Relaxed point defects in CoLi5N3 (C2/m)

Each is one defect in a periodic cell, named by the atoms that it adds and removes. Nearby atoms may have rearranged, and its site needn't be the most stable one. Unless it was free, the lattice is the bulk crystal's, which may come from another functional.

One N vacancy (Co12Li60N35, net moment 1 μB), relaxed in r2SCAN:
107
Lattice="0 -10.0009 0 6.8495 15.0014 5.6204 3.1048 15.0014 16.6729" pbc="T T T"
N 1.058 -6.556 1.363
N 1.058 -3.445 1.363
Li 1.003 -3.307 3.459
Li 3.89 1.746 3.504
Li 1.003 3.307 3.459
Li 3.958 5 3.527
Li 3.89 8.255 3.504
Li 1.161 0 3.784
N 2.896 3.469 4.236
N 2.896 6.532 4.236
N 3.08 0 4.387
Li 1.988 -1.787 4.909
Li 1.988 1.787 4.909
Li 4.855 3.214 4.901
Co 2.023 5 4.866
Li 4.855 6.787 4.901
Co 4.938 10.001 4.868
Co 5.627 5 6.233
Co 2.964 0 6.305
Li 3.037 3.316 6.313
Li 3.037 6.685 6.313
Li 5.928 8.288 6.299
Li 5.928 11.714 6.299
N 1.903 5 6.791
N 4.832 10.001 6.81
N 2.104 -1.544 6.924
N 2.104 1.544 6.924
N 4.994 3.455 6.976
N 4.994 6.546 6.976
Li 3.999 1.692 7.689
Li 3.999 8.309 7.689
Li 6.831 10.001 7.709
Li 3.947 5 7.808
Li 6.832 6.742 7.774
Li 6.832 13.26 7.774
Li 2.035 1.684 8.996
Li 2.048 5 9.019
Li 2.035 8.317 8.996
Li 4.912 6.724 9.075
Li 4.992 10.001 9.056
Li 4.912 13.278 9.075
N 3.922 8.458 9.777
N 3.922 11.543 9.777
N 6.846 13.458 9.796
N 6.846 16.545 9.796
N 4.089 5 9.913
N 7.017 10.001 9.959
Li 2.972 3.281 10.425
Li 2.972 6.72 10.425
Co 3.064 10.001 10.401
Co 5.943 15.001 10.425
Li 5.91 8.286 10.457
Li 5.91 11.716 10.457
Co 3.979 5 11.846
Li 4.046 8.267 11.826
Li 4.046 11.734 11.826
Co 6.895 10.001 11.886
Li 6.954 13.287 11.851
Li 6.954 16.716 11.851
N 2.935 10.001 12.325
N 5.85 15.001 12.349
N 3.117 3.461 12.473
N 3.117 6.54 12.473
N 6.035 8.461 12.504
N 6.035 11.541 12.504
Li 5.022 6.676 13.25
Li 4.941 10.001 13.197
Li 5.022 13.325 13.25
Li 7.877 15.001 13.246
Li 7.924 11.706 13.277
Li 7.924 18.297 13.277
Li 3.03 6.779 14.538
Li 3.03 13.223 14.538
Li 3.118 10.001 14.58
Li 5.954 11.688 14.587
Li 6.106 15.001 14.63
Li 5.954 18.315 14.587
N 4.96 13.454 15.313
N 4.96 16.549 15.313
N 7.846 18.466 15.367
N 7.846 21.538 15.367
N 5.128 10.001 15.49
N 8.04 15.001 15.486
Co 4.066 15.001 15.705
Li 4.017 8.282 15.976
Li 4.017 11.72 15.976
Li 6.961 13.273 15.988
Li 6.961 16.73 15.988
Co 6.988 20.002 16
Li 5.169 13.212 17.328
Li 5.169 16.79 17.328
Co 5.015 10.001 17.41
Co 7.926 15.001 17.406
Li 7.976 18.277 17.424
Li 7.976 21.727 17.424
N 6.878 20.002 17.928
N 7.04 13.453 18.07
N 7.04 16.55 18.07
Li 6.055 11.689 18.816
Li 8.936 16.667 18.817
Li 6.055 18.314 18.816
Li 8.902 20.002 18.809
Li 8.936 23.336 18.817
Li 6.257 15.001 18.977
N 8.894 23.456 20.912
N 8.894 26.549 20.912
N 9.099 20.002 21.106
